Relaxed structures from a DFT study of a free-standing (001) film of 6 cation layers cut from antipolar orthorhombic (Pbca) HfO2; indexed on a 10.0 × 5.2 × 5.0 Å cell, with 5 H2O taken up on each face per 52 Å² cell

They can include metastable forms, forms that only their symmetry keeps from distorting, and reference structures, such as a clean host or a free molecule. Many lattices were held, and may come from another functional. Learned potentials proposed many of the starting structures, and made any amorphous part.

A film (20 H, 24 Hf and 58 O atoms), relaxed in r2SCAN+rVV10:
102
Lattice="5.2154 0 0 0 9.9764 0 0 0 35.8" pbc="T T F"
H 0.016 4.765 6.985
O 5.057 4.947 7.911
H 0.741 5.07 8.324
H 2.999 5.17 8.577
H 1.959 1.633 8.828
H 4.444 9.405 8.848
O 4.755 0.334 8.879
H 4.568 3.558 8.925
O 2.22 5.087 9.144
O 1.631 2.029 9.639
O 4.228 3.086 9.709
H 2.078 6.674 10.127
Hf 5 1.296 10.59
Hf 2.406 3.699 10.69
H 3.964 7.474 10.728
O 2.348 7.315 10.833
H 1.875 8.168 10.752
O 4.916 7.496 10.99
H 5.175 6.557 11.127
O 3.727 9.95 11.543
O 1.061 5.036 11.585
O 1.066 9.904 11.583
O 3.636 5.03 11.692
O 1.066 2.496 12.019
O 3.657 2.489 12.029
Hf 2.402 0.977 12.774
Hf 4.997 3.966 12.823
Hf 4.995 8.831 12.832
Hf 2.375 6.129 12.9
O 0.628 7.099 13.534
O 3.226 7.876 13.489
O 3.972 0.233 14.091
O 1.357 4.739 14.122
O 1.236 9.726 14.114
O 3.838 5.237 14.167
O 1.946 2.083 14.687
O 4.551 2.893 14.697
Hf 0.188 1.174 15.385
Hf 2.788 3.79 15.41
Hf 0.18 6.141 15.384
Hf 2.788 8.816 15.356
O 1.952 7.081 16.025
O 4.549 7.874 16.02
O 3.853 0.228 16.616
O 1.251 4.751 16.644
O 1.36 9.745 16.641
O 3.973 5.206 16.673
O 0.664 2.101 17.259
O 3.272 2.876 17.269
Hf 2.428 1.132 17.92
Hf 5.035 3.84 17.937
Hf 2.428 6.121 17.891
Hf 5.035 8.828 17.874
O 3.272 7.865 18.542
O 0.664 7.089 18.552
O 3.974 0.218 19.138
O 1.361 4.757 19.171
O 3.854 5.216 19.195
O 1.252 9.739 19.168
O 1.954 2.093 19.786
O 4.551 2.886 19.791
Hf 0.182 1.153 20.427
Hf 0.19 6.162 20.426
Hf 2.79 8.779 20.402
Hf 2.79 3.828 20.455
O 1.948 7.071 21.124
O 4.553 7.882 21.114
O 3.841 0.25 21.644
O 1.24 4.738 21.698
O 3.975 5.221 21.72
O 1.36 9.728 21.689
O 0.632 2.112 22.277
O 3.23 2.889 22.323
Hf 2.379 1.142 22.912
Hf 4.999 3.843 22.98
Hf 2.407 5.965 23.038
Hf 5.001 8.955 22.988
O 1.071 7.485 23.793
O 3.662 7.478 23.783
O 3.642 0.043 24.119
O 1.066 0.048 24.225
O 1.071 4.917 24.228
O 3.732 4.963 24.27
H 5.183 1.569 24.684
O 4.924 2.509 24.822
O 2.356 2.323 24.98
H 3.972 2.486 25.085
H 1.88 3.174 25.065
Hf 2.411 8.689 25.12
Hf 5.006 6.285 25.222
H 2.09 1.679 25.686
O 4.234 8.077 26.102
O 1.638 7.019 26.172
O 2.226 0.105 26.663
O 4.771 5.325 26.936
H 4.574 8.552 26.884
H 4.456 4.421 26.97
H 1.962 6.625 26.986
H 3.007 0.19 27.228
H 0.744 0.102 27.473
O 5.058 9.964 27.884
H 0.013 9.803 28.815

A film (20 H, 24 Hf and 58 O atoms), relaxed in r2SCAN+rVV10:
102
Lattice="5.2154 0 0 0 9.9764 0 0 0 34.9" pbc="T T F"
H 4.525 6.48 6.991
H 0.12 9.919 7.473
O 4.556 5.884 7.744
H 3.63 5.516 7.808
H 2.001 1.638 7.924
H 1.367 5.215 7.94
H 4.611 3.465 7.978
O 2.183 4.698 8.01
O 4.758 9.906 8.239
O 4.246 2.989 8.73
O 1.645 1.893 8.777
H 4.818 8.433 9.169
H 4.641 6.89 9.55
Hf 2.402 3.68 9.743
Hf 5.004 1.279 9.761
H 1.401 7.529 9.813
O 5.012 7.74 9.864
O 2.348 7.46 10.095
H 2.664 8.386 10.203
O 1.118 5.018 10.634
O 3.672 5.017 10.708
O 3.676 9.924 10.673
O 1.03 9.959 10.775
O 1.079 2.506 11.092
O 3.693 2.473 11.109
Hf 2.404 1.01 11.915
Hf 5.028 4.005 11.876
Hf 2.408 6.141 11.916
Hf 5.002 8.825 11.97
O 0.639 7.087 12.58
O 3.259 7.863 12.625
O 3.987 0.242 13.202
O 1.385 4.754 13.183
O 3.866 5.243 13.214
O 1.251 9.717 13.247
O 1.958 2.095 13.777
O 4.569 2.9 13.771
Hf 0.202 6.144 14.448
Hf 0.198 1.189 14.493
Hf 2.815 3.815 14.474
Hf 2.809 8.816 14.468
O 1.961 7.087 15.117
O 4.58 7.878 15.112
O 3.878 0.233 15.718
O 1.266 4.756 15.715
O 3.988 5.217 15.738
O 1.384 9.758 15.751
O 3.292 2.885 16.34
O 0.682 2.11 16.356
Hf 2.451 1.146 17.016
Hf 5.05 3.851 17.014
Hf 2.443 6.126 16.972
Hf 5.06 8.833 16.969
O 0.686 7.093 17.645
O 3.29 7.868 17.626
O 3.992 0.221 18.231
O 1.38 4.76 18.249
O 3.874 5.223 18.271
O 1.271 9.746 18.265
O 1.971 2.1 18.877
O 4.566 2.891 18.869
Hf 0.198 1.16 19.516
Hf 2.809 3.836 19.538
Hf 0.209 6.166 19.511
Hf 2.806 8.783 19.489
O 1.966 7.074 20.211
O 4.571 7.885 20.2
O 3.859 0.254 20.732
O 1.256 4.741 20.78
O 3.99 5.226 20.802
O 1.378 9.732 20.779
O 0.648 2.117 21.364
O 3.247 2.892 21.405
Hf 2.396 1.146 21.999
Hf 5.015 3.848 22.064
Hf 2.421 5.969 22.122
Hf 5.017 8.959 22.073
O 1.085 7.489 22.877
O 3.675 7.481 22.868
O 3.656 0.045 23.206
O 1.079 0.053 23.313
O 1.084 4.924 23.311
O 3.745 4.966 23.354
H 5.204 1.575 23.767
O 4.943 2.514 23.903
O 2.376 2.32 24.068
H 3.992 2.491 24.169
H 1.894 3.166 24.159
Hf 2.424 8.692 24.205
Hf 5.018 6.289 24.306
H 2.119 1.668 24.773
O 4.241 8.076 25.192
O 1.646 7.027 25.26
O 2.24 0.116 25.743
H 4.46 4.422 26.048
O 4.783 5.324 26.017
H 4.584 8.547 25.975
H 1.97 6.631 26.073
H 3.019 0.196 26.311
H 0.756 0.101 26.563
O 5.075 9.954 26.98
H 0.038 9.791 27.909

A film (20 H, 24 Hf and 58 O atoms), relaxed in r2SCAN+rVV10:
102
Lattice="5.2154 0 0 0 9.9764 0 0 0 34.9" pbc="T T F"
H 1.876 8.453 7.017
H 2.716 5.074 7.44
O 1.923 9.078 7.746
H 1.003 9.465 7.8
H 1.979 1.575 7.931
H 4.591 3.384 7.888
H 3.965 9.775 7.91
O 4.777 0.32 7.977
O 2.135 5.09 8.203
O 1.619 2.036 8.694
O 4.232 3.126 8.739
H 2.208 6.546 9.134
H 2.035 8.095 9.481
Hf 4.993 1.341 9.709
Hf 2.381 3.741 9.729
O 2.394 7.249 9.824
H 3.993 7.461 9.783
O 4.942 7.539 10.06
H 0.05 6.616 10.167
O 3.708 0.004 10.598
O 1.053 5.075 10.64
O 1.046 0.008 10.675
O 3.621 5.038 10.743
O 3.671 2.515 11.057
O 1.069 2.55 11.074
Hf 2.404 1.016 11.842
Hf 4.995 4.012 11.883
Hf 2.377 6.174 11.937
Hf 5 8.857 11.879
O 3.229 7.911 12.542
O 0.636 7.136 12.594
O 3.976 0.266 13.145
O 1.362 4.78 13.172
O 3.84 5.282 13.217
O 1.241 9.755 13.178
O 1.944 2.123 13.738
O 4.547 2.927 13.742
Hf 0.188 1.206 14.44
Hf 0.185 6.178 14.438
Hf 2.79 8.85 14.411
Hf 2.789 3.832 14.461
O 1.954 7.118 15.086
O 4.552 7.909 15.078
O 3.855 0.263 15.67
O 1.252 4.786 15.696
O 3.974 5.241 15.726
O 1.362 9.782 15.698
O 0.664 2.137 16.311
O 3.274 2.911 16.319
Hf 2.429 6.156 16.947
Hf 5.037 8.863 16.929
Hf 2.429 1.169 16.974
Hf 5.036 3.874 16.991
O 0.665 7.125 17.608
O 3.275 7.899 17.599
O 3.974 0.254 18.192
O 1.361 4.792 18.225
O 3.855 5.25 18.249
O 1.252 9.775 18.224
O 1.952 2.13 18.839
O 4.549 2.92 18.843
Hf 0.181 1.188 19.482
Hf 2.789 3.863 19.51
Hf 0.189 6.197 19.481
Hf 2.789 8.814 19.456
O 1.947 7.107 20.179
O 4.552 7.917 20.169
O 3.839 0.286 20.698
O 1.358 9.764 20.744
O 1.238 4.773 20.752
O 3.973 5.256 20.774
O 0.63 2.148 21.331
O 3.229 2.923 21.377
Hf 2.376 1.177 21.967
Hf 4.997 3.88 22.034
Hf 4.999 8.991 22.042
Hf 2.403 6.001 22.092
O 1.068 7.522 22.847
O 3.659 7.513 22.838
O 3.639 0.078 23.174
O 1.063 0.084 23.28
O 1.066 4.956 23.282
O 3.728 4.998 23.324
H 5.18 1.608 23.739
O 4.92 2.547 23.875
O 2.355 2.352 24.039
H 3.968 2.525 24.138
H 1.874 3.199 24.13
Hf 2.407 8.724 24.174
Hf 5.001 6.322 24.275
H 2.097 1.701 24.744
O 1.63 7.058 25.229
O 4.227 8.112 25.16
O 2.221 0.146 25.715
H 4.568 8.581 25.944
H 4.444 4.456 26.02
O 4.759 5.361 25.988
H 1.956 6.663 26.042
H 3 0.227 26.284
H 0.74 0.126 26.538
O 5.059 0.001 26.955
H 0.021 9.809 27.883
